Relaxed structures: RbSr3AsSe2

Biaxial strain was applied to RbSr3AsSe2 in the (001) plane. Positive strain is tensile. Indices refer to the conventional cell of the ordered crystal (P4/mmm). The atoms and the rest of the lattice relaxed, so that the only stress is the imposed one.

RbSr3AsSe2 (P4/mmm), relaxed in AM05 (VASP):
{"group": "P4/mmm", "cell": {"a": 6.458, "c": 6.101}, "sites": [["As", "1a", 0, 0, 0], ["Rb", "1d", 0.5, 0.5, 0.5], ["Se", "2e", 0, 0.5, 0.5], ["Sr", "1b", 0, 0, 0.5], ["Sr", "2f", 0, 0.5, 0]]}

RbSr3AsSe2 (P4/mmm), relaxed in vdW-DF-cx (SIESTA):
{"group": "P4/mmm", "cell": {"a": 6.414, "c": 6.106}, "sites": [["As", "1a", 0, 0, 0], ["Rb", "1d", 0.5, 0.5, 0.5], ["Se", "2e", 0, 0.5, 0.5], ["Sr", "1b", 0, 0, 0.5], ["Sr", "2f", 0, 0.5, 0]]}

RbSr3AsSe2 (P4/mmm), -1% biaxial strain in the (001) plane, relaxed in r2SCAN (VASP):
{"group": "P4/mmm", "cell": {"a": 6.434, "c": 6.165}, "sites": [["As", "1a", 0, 0, 0], ["Rb", "1d", 0.5, 0.5, 0.5], ["Se", "2e", 0, 0.5, 0.5], ["Sr", "1b", 0, 0, 0.5], ["Sr", "2f", 0, 0.5, 0]]}

RbSr3AsSe2 (P4/mmm), -1% biaxial strain in the (001) plane, relaxed in PBEsol (GPAW):
{"group": "P4/mmm", "cell": {"a": 6.349, "c": 6.094}, "sites": [["As", "1a", 0, 0, 0], ["Rb", "1d", 0.5, 0.5, 0.5], ["Se", "2e", 0, 0.5, 0.5], ["Sr", "1b", 0, 0, 0.5], ["Sr", "2f", 0, 0.5, 0]]}

RbSr3AsSe2 (P4/mmm), -1% biaxial strain in the (001) plane, relaxed in AM05 (VASP):
{"group": "P4/mmm", "cell": {"a": 6.394, "c": 6.113}, "sites": [["As", "1a", 0, 0, 0], ["Rb", "1d", 0.5, 0.5, 0.5], ["Se", "2e", 0, 0.5, 0.5], ["Sr", "1b", 0, 0, 0.5], ["Sr", "2f", 0, 0.5, 0]]}

RbSr3AsSe2 (P4/mmm), -1% biaxial strain in the (001) plane, relaxed in vdW-DF-cx (SIESTA):
{"group": "P4/mmm", "cell": {"a": 6.35, "c": 6.118}, "sites": [["As", "1a", 0, 0, 0], ["Rb", "1d", 0.5, 0.5, 0.5], ["Se", "2e", 0, 0.5, 0.5], ["Sr", "1b", 0, 0, 0.5], ["Sr", "2f", 0, 0.5, 0]]}

RbSr3AsSe2 (P4/mmm), -2% biaxial strain in the (001) plane, relaxed in r2SCAN (VASP):
{"group": "P4/mmm", "cell": {"a": 6.369, "c": 6.177}, "sites": [["As", "1a", 0, 0, 0], ["Rb", "1d", 0.5, 0.5, 0.5], ["Se", "2e", 0, 0.5, 0.5], ["Sr", "1b", 0, 0, 0.5], ["Sr", "2f", 0, 0.5, 0]]}

RbSr3AsSe2 (P4/mmm), -2% biaxial strain in the (001) plane, relaxed in PBEsol (GPAW):
{"group": "P4/mmm", "cell": {"a": 6.285, "c": 6.105}, "sites": [["As", "1a", 0, 0, 0], ["Rb", "1d", 0.5, 0.5, 0.5], ["Se", "2e", 0, 0.5, 0.5], ["Sr", "1b", 0, 0, 0.5], ["Sr", "2f", 0, 0.5, 0]]}

RbSr3AsSe2 (P4/mmm), -2% biaxial strain in the (001) plane, relaxed in AM05 (VASP):
{"group": "P4/mmm", "cell": {"a": 6.329, "c": 6.125}, "sites": [["As", "1a", 0, 0, 0], ["Rb", "1d", 0.5, 0.5, 0.5], ["Se", "2e", 0, 0.5, 0.5], ["Sr", "1b", 0, 0, 0.5], ["Sr", "2f", 0, 0.5, 0]]}

RbSr3AsSe2 (P4/mmm), -2% biaxial strain in the (001) plane, relaxed in vdW-DF-cx (SIESTA):
{"group": "P4/mmm", "cell": {"a": 6.286, "c": 6.129}, "sites": [["As", "1a", 0, 0, 0], ["Rb", "1d", 0.5, 0.5, 0.5], ["Se", "2e", 0, 0.5, 0.5], ["Sr", "1b", 0, 0, 0.5], ["Sr", "2f", 0, 0.5, 0]]}

RbSr3AsSe2 (P4/mmm), -3% biaxial strain in the (001) plane, relaxed in r2SCAN (VASP):
{"group": "P4/mmm", "cell": {"a": 6.304, "c": 6.189}, "sites": [["As", "1a", 0, 0, 0], ["Rb", "1d", 0.5, 0.5, 0.5], ["Se", "2e", 0, 0.5, 0.5], ["Sr", "1b", 0, 0, 0.5], ["Sr", "2f", 0, 0.5, 0]]}

RbSr3AsSe2 (P4/mmm), -3% biaxial strain in the (001) plane, relaxed in PBEsol (GPAW):
{"group": "P4/mmm", "cell": {"a": 6.221, "c": 6.117}, "sites": [["As", "1a", 0, 0, 0], ["Rb", "1d", 0.5, 0.5, 0.5], ["Se", "2e", 0, 0.5, 0.5], ["Sr", "1b", 0, 0, 0.5], ["Sr", "2f", 0, 0.5, 0]]}

RbSr3AsSe2 (P4/mmm), -3% biaxial strain in the (001) plane, relaxed in AM05 (VASP):
{"group": "P4/mmm", "cell": {"a": 6.265, "c": 6.137}, "sites": [["As", "1a", 0, 0, 0], ["Rb", "1d", 0.5, 0.5, 0.5], ["Se", "2e", 0, 0.5, 0.5], ["Sr", "1b", 0, 0, 0.5], ["Sr", "2f", 0, 0.5, 0]]}

RbSr3AsSe2 (P4/mmm), -3% biaxial strain in the (001) plane, relaxed in vdW-DF-cx (SIESTA):
{"group": "P4/mmm", "cell": {"a": 6.222, "c": 6.141}, "sites": [["As", "1a", 0, 0, 0], ["Rb", "1d", 0.5, 0.5, 0.5], ["Se", "2e", 0, 0.5, 0.5], ["Sr", "1b", 0, 0, 0.5], ["Sr", "2f", 0, 0.5, 0]]}

RbSr3AsSe2 (P4/mmm), -3% biaxial strain in the (001) plane, other dimensions held, relaxed in r2SCAN (VASP):
{"group": "P4/mmm", "cell": {"a": 6.304, "c": 6.153}, "sites": [["As", "1a", 0, 0, 0], ["Rb", "1d", 0.5, 0.5, 0.5], ["Se", "2e", 0, 0.5, 0.5], ["Sr", "1b", 0, 0, 0.5], ["Sr", "2f", 0, 0.5, 0]]}

RbSr3AsSe2 (P4/mmm), -3% biaxial strain in the (001) plane, other dimensions held, relaxed in PBEsol (GPAW):
{"group": "P4/mmm", "cell": {"a": 6.221, "c": 6.082}, "sites": [["As", "1a", 0, 0, 0], ["Rb", "1d", 0.5, 0.5, 0.5], ["Se", "2e", 0, 0.5, 0.5], ["Sr", "1b", 0, 0, 0.5], ["Sr", "2f", 0, 0.5, 0]]}

RbSr3AsSe2 (P4/mmm), -3% biaxial strain in the (001) plane, other dimensions held, relaxed in AM05 (VASP):
{"group": "P4/mmm", "cell": {"a": 6.265, "c": 6.101}, "sites": [["As", "1a", 0, 0, 0], ["Rb", "1d", 0.5, 0.5, 0.5], ["Se", "2e", 0, 0.5, 0.5], ["Sr", "1b", 0, 0, 0.5], ["Sr", "2f", 0, 0.5, 0]]}

RbSr3AsSe2 (P4/mmm), -3% biaxial strain in the (001) plane, other dimensions held, relaxed in vdW-DF-cx (SIESTA):
{"group": "P4/mmm", "cell": {"a": 6.222, "c": 6.106}, "sites": [["As", "1a", 0, 0, 0], ["Rb", "1d", 0.5, 0.5, 0.5], ["Se", "2e", 0, 0.5, 0.5], ["Sr", "1b", 0, 0, 0.5], ["Sr", "2f", 0, 0.5, 0]]}
